Relaxed structures: Sr3SiSe

In Sr3SiSe, every Sr atom was replaced by Ca, Ba or Pb. Each began in the structure of Sr3SiSe, and the atoms and the lattice relaxed within its symmetry.

Ca3SiSe (P3m1), unstable to distortion according to a learned potential, relaxed in PBE:
{"group": "P3m1", "cell": {"a": 4.712, "c": 7.552}, "sites": [["Ca", "1b", "1/3", "2/3", 0.4935], ["Ca", "1c", "2/3", "1/3", 0.196], ["Ca", "1c", "2/3", "1/3", 0.7321], ["Se", "1b", "1/3", "2/3", 0.9121], ["Si", "1a", 0, 0, 0.4186]]}

Ba3SiSe (P3m1), held on the lattice of Sr3SiSe, relaxed in PBE:
{"group": "P3m1", "cell": {"a": 4.969, "c": 8.273}, "sites": [["Ba", "1b", "1/3", "2/3", 0.5154], ["Ba", "1c", "2/3", "1/3", 0.1719], ["Ba", "1c", "2/3", "1/3", 0.7287], ["Se", "1b", "1/3", "2/3", 0.9246], ["Si", "1a", 0, 0, 0.4117]]}
